Relaxed surfaces of Y3Hf2N5 (C2/m)

Miller indices refer to the conventional cell with roughly a = 11.1 Å, b = 3.3 Å, c = 8.2 Å, beta = 119.5°. A slab's termination, or an adsorbate's site, needn't be the most stable one. Unless it was free, the lattice is the bulk crystal's, which may come from another functional.

A (101) slab (10 Hf, 25 N and 15 Y atoms), relaxed in r2SCAN:
50
Lattice="3.3247 0 0 0 16.7979 0 0 0 24.942" pbc="T T F"
Y 1.662 1.623 7.743
N 0 6.889 7.747
N 0 3.342 7.823
Y 1.662 5.044 7.766
Y 1.662 11.714 7.753
N 0 13.529 7.771
N 0 16.583 7.781
Hf 1.662 8.398 7.947
N 0 9.943 7.859
Hf 1.662 15.073 7.97
N 1.662 1.776 10.036
N 1.662 8.453 10.011
N 1.662 11.583 10.049
Hf 0 3.327 10.092
N 1.662 4.894 10.124
Y 0 6.644 10.138
N 1.662 15.078 10.072
Y 0 0.006 10.175
Hf 0 10.056 10.175
Y 0 13.351 10.162
N 0 3.41 12.354
Hf 1.662 4.955 12.427
Y 1.662 8.334 12.447
Y 1.662 1.627 12.471
N 0 6.501 12.46
N 0 10.026 12.471
Y 1.662 11.719 12.495
N 0 13.552 12.482
Hf 1.662 15.097 12.515
N 0 16.643 12.588
Y 0 3.248 14.767
Y 0 6.702 14.78
Hf 0 9.997 14.767
Y 0 13.409 14.804
N 1.662 15.159 14.818
Hf 0 16.726 14.85
N 1.662 1.479 14.906
N 1.662 4.975 14.87
N 1.662 8.47 14.893
N 1.662 11.6 14.931
Hf 1.662 4.98 16.972
Hf 1.662 11.655 16.995
N 0 10.11 17.083
N 0 16.711 17.119
Y 1.662 1.632 17.199
N 0 3.47 17.161
N 0 6.524 17.171
Y 1.662 8.339 17.189
N 0 13.164 17.195
Y 1.662 15.009 17.176

A (101) slab with NY3 beyond the crystal's formula (18 Hf, 46 N and 30 Y atoms), relaxed in r2SCAN:
94
Lattice="3.3247 0 0 0 33.5959 0 0 0 24.942" pbc="T T F"
Y 1.662 11.401 7.525
Y 1.662 1.539 7.739
Y 1.662 4.94 7.704
N 0 6.724 7.672
N 0 9.76 7.742
Y 1.662 18.758 7.697
N 0 3.242 7.8
N 0 33.328 7.81
Hf 1.662 8.234 7.857
N 0 20.323 7.918
Y 1.662 22.027 7.904
N 0 23.786 7.911
Y 1.662 28.514 7.874
N 0 30.295 7.857
N 0 26.785 8.024
Hf 1.662 31.828 8.033
Hf 1.662 25.257 8.125
N 1.662 8.371 9.913
N 1.662 11.539 9.851
Y 0 13.468 9.909
N 1.662 1.733 10.033
Hf 0 10.016 10.01
Y 0 16.773 10.046
N 1.662 18.647 10.043
Hf 0 3.272 10.067
N 1.662 4.832 10.068
Y 0 6.565 10.065
N 1.662 31.865 10.139
N 1.662 15.116 10.195
Hf 0 20.188 10.161
N 1.662 25.299 10.202
N 1.662 28.394 10.187
Y 0 33.577 10.206
N 1.662 21.767 10.265
Y 0 23.499 10.313
Hf 0 26.883 10.346
Y 0 30.156 10.258
N 0 3.39 12.321
Y 1.662 8.302 12.317
N 0 9.999 12.32
Y 1.662 11.699 12.278
N 0 13.511 12.262
Hf 1.662 4.935 12.378
N 0 6.478 12.374
Hf 1.662 15.074 12.357
Y 1.662 1.627 12.471
N 0 16.644 12.451
Y 1.662 18.425 12.471
N 0 20.207 12.491
Hf 1.662 21.777 12.585
N 0 26.852 12.622
Y 1.662 28.548 12.625
N 0 30.373 12.568
Hf 1.662 31.916 12.564
N 0 33.46 12.621
N 0 23.34 12.68
Y 1.662 25.152 12.664
Hf 0 9.968 14.596
Y 0 13.352 14.629
Y 0 3.274 14.736
Y 0 6.695 14.684
N 1.662 11.551 14.74
N 1.662 15.083 14.677
N 1.662 21.734 14.747
N 1.662 4.986 14.803
N 1.662 8.457 14.755
Hf 0 16.663 14.781
N 1.662 1.522 14.909
N 1.662 18.204 14.899
Y 0 20.078 14.896
Hf 0 26.834 14.932
Y 0 30.286 14.877
N 1.662 32.019 14.874
Hf 0 33.579 14.875
Y 0 23.383 15.033
N 1.662 28.48 15.029
N 1.662 25.311 15.091
Hf 1.662 11.594 16.817
Hf 1.662 5.023 16.909
N 0 10.065 16.918
N 0 13.064 17.031
Y 1.662 14.824 17.038
N 0 16.528 17.024
N 0 0.013 17.142
N 0 3.523 17.132
N 0 6.556 17.085
Y 1.662 8.337 17.068
Hf 1.662 28.617 17.085
Y 1.662 1.716 17.203
Y 1.662 18.093 17.245
N 0 27.091 17.2
Y 1.662 31.911 17.238
N 0 30.126 17.27
Y 1.662 25.45 17.417

A (101) slab with N2Y4 beyond the crystal's formula (20 Hf, 52 N and 34 Y atoms), relaxed in r2SCAN:
106
Lattice="3.3247 0 0 0 33.5959 0 0 0 29.4989" pbc="T T F"
Y 0 30.242 7.51
Y 0 33.471 7.528
N 1.662 31.855 7.655
Y 1.662 1.785 9.819
N 0 30.258 9.821
Y 1.662 28.331 9.891
Hf 1.662 31.859 9.862
N 0 33.455 9.919
N 0 3.568 10.002
N 0 6.589 10.049
Y 1.662 8.385 10.027
Y 1.662 24.981 10.027
Y 1.662 11.794 10.106
N 0 13.597 10.115
Y 1.662 18.381 10.149
N 0 23.187 10.122
N 0 26.676 10.138
Hf 1.662 5.063 10.209
N 0 10.1 10.153
N 0 16.628 10.25
N 0 20.165 10.155
Hf 1.662 15.103 10.337
Hf 1.662 21.684 10.344
N 1.662 31.944 12.144
Hf 0 33.517 12.138
N 1.662 1.469 12.194
Y 0 30.146 12.2
Y 0 3.252 12.333
N 1.662 5.004 12.32
N 1.662 8.505 12.328
N 1.662 25.208 12.335
Hf 0 26.766 12.326
N 1.662 28.347 12.327
Y 0 6.729 12.436
Hf 0 10.05 12.41
N 1.662 15.149 12.425
N 1.662 11.611 12.47
Y 0 13.361 12.512
Hf 0 16.742 12.547
N 1.662 18.251 12.486
N 1.662 21.722 12.468
Y 0 23.441 12.505
Y 0 20.006 12.556
Y 1.662 1.576 14.642
N 0 26.904 14.582
Hf 1.662 28.46 14.611
N 0 29.996 14.576
Y 1.662 31.836 14.566
N 0 33.504 14.599
N 0 3.432 14.659
Hf 1.662 4.974 14.714
Y 1.662 8.312 14.749
N 0 10.101 14.663
Y 1.662 25.11 14.749
N 0 6.522 14.836
Hf 1.662 11.65 14.785
N 0 13.192 14.84
Y 1.662 15.048 14.857
N 0 16.715 14.9
Y 1.662 18.384 14.933
N 0 20.224 14.922
Hf 1.662 21.76 14.888
N 0 23.316 14.916
Y 0 30.214 16.943
Y 0 3.262 16.987
N 1.662 5.012 17.029
Y 0 26.778 16.994
N 1.662 28.498 17.031
N 1.662 31.968 17.013
Hf 0 33.478 16.952
N 1.662 1.474 17.074
Hf 0 6.574 17.089
Y 0 9.894 17.063
N 1.662 8.119 17.171
N 1.662 11.62 17.179
Y 0 13.371 17.165
N 1.662 21.872 17.172
Hf 0 23.454 17.173
N 1.662 25.011 17.164
N 1.662 15.154 17.305
Y 0 20.074 17.299
Hf 0 16.702 17.361
N 1.662 18.276 17.355
Hf 1.662 1.52 19.162
Hf 1.662 28.535 19.155
N 0 33.591 19.249
N 0 6.524 19.346
Hf 1.662 11.56 19.29
N 0 30.055 19.344
Y 1.662 31.838 19.35
N 0 3.027 19.384
Y 1.662 4.83 19.393
N 0 10.034 19.449
N 0 23.544 19.361
N 0 27.033 19.377
Y 1.662 8.238 19.472
N 0 13.055 19.497
Y 1.662 25.239 19.472
N 0 16.764 19.58
Hf 1.662 18.36 19.637
Y 1.662 21.889 19.608
Y 1.662 14.839 19.68
N 0 19.962 19.678
N 1.662 18.365 21.844
Y 0 16.749 21.97
Y 0 19.977 21.989

A (101) slab with NY3 beyond the crystal's formula (8 Hf, 21 N and 15 Y atoms), relaxed in r2SCAN:
44
Lattice="3.3247 0 0 0 16.7979 0 0 0 24.7742" pbc="T T F"
Y 0 6.403 7.575
Y 0 13.589 7.596
Y 0 0.063 7.739
N 1.662 1.791 7.731
N 1.662 4.788 7.821
N 1.662 15.146 7.786
Hf 0 3.26 7.938
N 0 6.508 9.92
Y 1.662 8.409 9.942
N 0 3.376 10.007
Y 1.662 11.684 10
N 0 13.534 9.95
Hf 1.662 15.069 10.035
Y 1.662 1.571 10.13
Hf 1.662 5.001 10.088
N 0 16.644 10.107
N 0 10.047 10.191
Y 0 6.671 12.341
N 1.662 8.477 12.288
Y 0 3.268 12.433
N 1.662 4.97 12.387
Hf 0 10.04 12.353
N 1.662 11.602 12.411
Y 0 13.369 12.387
N 1.662 15.135 12.363
Hf 0 16.697 12.421
N 1.662 1.462 12.487
Y 1.662 8.369 14.644
N 0 16.69 14.583
Hf 1.662 4.938 14.686
N 0 10.093 14.667
Hf 1.662 11.668 14.739
Y 1.662 1.531 14.832
N 0 6.563 14.767
N 0 13.203 14.824
Y 1.662 15.053 14.774
N 0 3.432 14.855
Hf 0 6.679 16.836
N 1.662 5.151 16.953
N 1.662 8.148 17.044
Y 0 9.876 17.035
N 1.662 11.591 16.988
Y 0 3.536 17.199
Y 0 13.148 17.178

A (101) slab with Hf2N4Y4 beyond the crystal's formula (10 Hf, 24 N and 16 Y atoms), relaxed in r2SCAN:
50
Lattice="3.3247 0 0 0 16.7979 0 0 0 27.123" pbc="T T F"
Y 1.662 1.299 7.537
Y 1.662 11.754 7.672
N 0 13.436 7.694
N 0 16.475 7.763
Hf 1.662 14.948 7.895
N 1.662 1.439 9.878
Y 0 3.373 9.901
Y 0 6.713 10.031
N 1.662 15.092 9.958
Hf 0 16.731 10.023
N 1.662 5.054 10.144
N 1.662 8.484 10.101
Y 0 13.236 10.082
Hf 0 9.964 10.157
N 1.662 11.537 10.166
Y 1.662 1.613 12.29
N 0 3.428 12.269
Hf 1.662 4.971 12.326
N 0 16.707 12.331
N 0 6.533 12.426
N 0 10.084 12.351
Hf 1.662 11.64 12.435
N 0 13.184 12.433
Y 1.662 15.012 12.352
Y 1.662 8.298 12.472
Y 0 3.269 14.651
N 1.662 5.034 14.697
N 1.662 15.18 14.69
Hf 0 16.724 14.688
N 1.662 1.483 14.772
Hf 0 6.596 14.797
Y 0 9.953 14.833
N 1.662 11.658 14.792
Y 0 13.352 14.771
N 1.662 8.139 14.854
N 0 0.03 16.957
Hf 1.662 1.603 16.966
N 0 3.083 17.022
N 0 6.513 16.979
Y 1.662 15.129 17.041
Y 1.662 4.853 17.092
Hf 1.662 11.634 17.1
Y 1.662 8.193 17.222
N 0 10.128 17.245
N 0 13.273 17.165
Hf 0 13.417 19.228
N 1.662 11.889 19.36
N 1.662 14.929 19.429
Y 0 16.61 19.451
Y 0 10.267 19.586
